Relaxed surfaces of Sc2ClH (P3m1)

Miller indices refer to the conventional cell with roughly a = 3.5 Å, c = 6.2 Å. A slab's termination, or an adsorbate's site, needn't be the most stable one. Unless it was free, the lattice is the bulk crystal's, which may come from another functional.

A (0001) slab (3 Cl, 3 H and 6 Sc atoms), relaxed in r2SCAN with the first 6 atoms held:
12
Lattice="3.4691 0 0 -1.7346 3.0044 0 0 0 31.5885" pbc="T T F"
Cl 1.735 1.001 11.72
Sc 0 0 13.659
H 0 2.003 13.954
Sc 0 2.003 15.968
Cl 1.735 1.001 17.929
Sc 0 0 19.868
Sc 0 0 7.308
H 0 2.003 7.709
Sc 0 2.003 9.672
H 0 2.003 20.211
Sc 0 2.003 22.296
Cl 1.735 1.001 23.923

A (10-10) slab (5 Cl, 5 H and 10 Sc atoms), relaxed in r2SCAN with the first 6 atoms held:
20
Lattice="3.4691 0 0 0 6.2091 0 0 0 28.9204" pbc="T T F"
Cl 1.735 4.262 12.457
Sc 0 6.201 13.459
H 1.735 0.287 14.46
Sc 1.735 2.301 14.46
Cl 0 4.262 15.462
Sc 1.735 6.201 16.463
Sc 0 5.97 7.461
H 1.735 0.216 8.435
Sc 1.735 2.249 8.388
Cl 0 4.236 9.527
Sc 1.735 6.154 10.429
H 0 0.281 11.444
Sc 0 2.292 11.42
Sc 0 2.297 17.425
H 0 0.279 17.507
Cl 1.735 4.271 18.38
Sc 0 6.185 19.578
Sc 1.735 2.406 20.33
H 1.735 0.441 20.566
Cl 0 4.126 21.348

A (10-12) slab (7 Cl, 7 H and 14 Sc atoms), relaxed in r2SCAN with the first 15 atoms held:
28
Lattice="3.4691 0 0 0 8.6405 0 0 0 30.179" pbc="T T F"
Sc 0 4.456 11.768
Cl 0 1.67 11.859
Sc 0 7.508 11.934
H 1.735 3.972 12.693
Sc 1.735 2.367 13.927
Cl 1.735 8.221 14.018
Sc 1.735 5.419 14.093
H 0 1.883 14.852
Sc 0 0.278 16.086
Cl 0 6.132 16.177
Sc 0 3.33 16.252
H 1.735 8.434 17.011
Sc 1.735 6.829 18.245
Cl 1.735 4.043 18.336
Sc 1.735 1.24 18.411
Sc 0 0.015 7.535
Cl 0 6.094 7.593
H 1.735 8.175 8.49
Sc 1.735 6.47 9.547
Sc 1.735 0.965 9.811
Cl 1.735 3.781 9.835
H 0 6.084 10.553
H 0 6.321 19.157
Cl 0 1.898 20.379
Sc 0 4.696 20.409
Sc 0 7.873 20.529
H 1.735 4.402 21.444
Sc 1.735 6.165 22.439

A (01-13) slab (7 Cl, 7 H and 14 Sc atoms), relaxed in r2SCAN with the first 12 atoms held:
28
Lattice="3.4691 0 0 -1.7346 10.9448 0 0 0 27.4882" pbc="T T F"
Cl 0 0.545 11.516
Sc 0 4.944 12.192
H 1.735 5.936 12.517
Sc 0 9.552 12.563
Cl 1.735 3.019 13.221
Sc 1.735 7.418 13.896
H 0 8.41 14.221
Sc 0 1.082 14.268
Cl 0 5.493 14.925
Sc 0 9.892 15.601
H 1.735 10.884 15.926
Sc 1.735 3.556 15.972
Sc 1.735 2.334 7.554
Sc 0 0.09 8.802
H 1.735 1.053 9.132
Sc 0 4.579 9.139
Cl 0 9.027 9.754
Sc 1.735 2.48 10.571
H 0 3.462 10.841
Sc 1.735 7.077 10.817
Cl 1.735 7.933 16.602
Sc 0 1.381 17.405
H 1.735 2.453 17.606
Sc 0 5.956 17.571
Cl 0 10.537 18.169
Sc 1.735 3.914 19.017
H 0 5.058 19.324
Cl 0 2.235 19.966

A (01-12) slab (7 Cl, 7 H and 14 Sc atoms), relaxed in r2SCAN with the first 12 atoms held:
28
Lattice="3.4691 0 0 0 8.6405 0 0 0 29.3684" pbc="T T F"
Sc 1.735 6.528 11.768
Sc 0 4.173 12.654
H 1.735 5.081 13.168
Cl 1.735 2.083 13.283
Sc 0 8.618 13.927
Sc 1.735 6.262 14.813
H 0 7.171 15.327
Cl 0 4.172 15.442
Sc 1.735 2.066 16.086
Sc 0 8.351 16.972
H 1.735 0.62 17.486
Cl 1.735 6.262 17.6
Sc 1.735 2.461 7.573
Sc 0 0.022 8.42
H 1.735 0.924 8.904
Cl 1.735 6.549 8.918
Sc 0 4.41 9.566
Sc 1.735 2.081 10.564
H 0 2.993 11.03
Cl 0 8.606 11.157
Sc 0 4.126 18.176
Sc 1.735 1.793 19.19
H 0 2.744 19.597
Cl 0 8.344 19.761
Sc 1.735 6.166 20.268
Sc 0 3.9 21.267
H 1.735 4.931 21.802
Cl 1.735 2.035 21.859

A (10-13) slab (7 Cl, 7 H and 14 Sc atoms), relaxed in r2SCAN with the first 12 atoms held:
28
Lattice="3.4691 0 0 1.7346 10.9448 0 0 0 28.0564" pbc="T T F"
Sc 3.469 1.529 12.084
H 3.469 8.857 12.131
Cl 3.469 4.291 12.563
Sc 3.469 7.041 13.024
H 1.735 6.383 13.835
Sc 3.469 10 13.789
Cl 1.735 1.817 14.268
Sc 1.735 4.566 14.728
H 3.469 3.909 15.539
Sc 1.735 7.526 15.493
Cl 1.735 10.288 15.972
Sc 3.469 2.092 16.432
Cl 3.469 1.054 7.53
Sc 3.469 3.557 8.004
H 1.735 2.89 8.841
Cl 3.469 9.344 9.269
Sc 1.735 0.99 9.527
H 3.469 0.423 10.45
Sc 1.735 4.013 10.429
Cl 1.735 6.755 11.006
Sc 1.735 9.467 11.209
H 1.735 1.459 17.239
Sc 3.469 5.119 17.184
Cl 3.469 7.77 17.572
Sc 3.469 10.578 18.146
Sc 1.735 2.784 18.845
H 1.735 10.1 19.105
Sc 3.469 0.717 20.395

A (02-21) slab (8 Cl, 8 H and 16 Sc atoms), relaxed in r2SCAN with the first 13 atoms held:
32
Lattice="3.4691 0 0 -1.7346 12.7765 0 0 0 26.063" pbc="T T F"
Sc 0 3.178 10.801
H 0 1.221 11.274
Cl 1.735 5.32 11.313
Sc 0 7.44 11.83
Sc 1.735 9.92 12.261
H 1.735 7.963 12.734
Cl 0 12.062 12.773
Sc 0 1.405 13.29
Sc 1.735 3.885 13.721
H 1.735 1.928 14.194
Cl 0 6.027 14.233
Sc 1.735 8.147 14.75
Sc 0 10.626 15.181
Sc 1.735 12.474 7.584
Sc 1.735 2.33 7.973
Cl 0 4.585 8.212
H 1.735 0.386 8.427
Sc 1.735 6.694 8.95
Sc 0 9.273 9.283
H 0 7.276 9.793
Cl 1.735 11.35 9.995
Sc 1.735 0.637 10.423
Cl 1.735 12.759 15.625
H 0 8.67 15.669
Sc 1.735 2.099 16.344
Sc 0 4.58 16.505
H 0 2.743 17.196
Cl 1.735 6.743 17.291
Sc 0 8.893 17.683
Sc 1.735 11.361 17.992
Cl 1.735 0.5 18.55
H 1.735 9.471 18.673
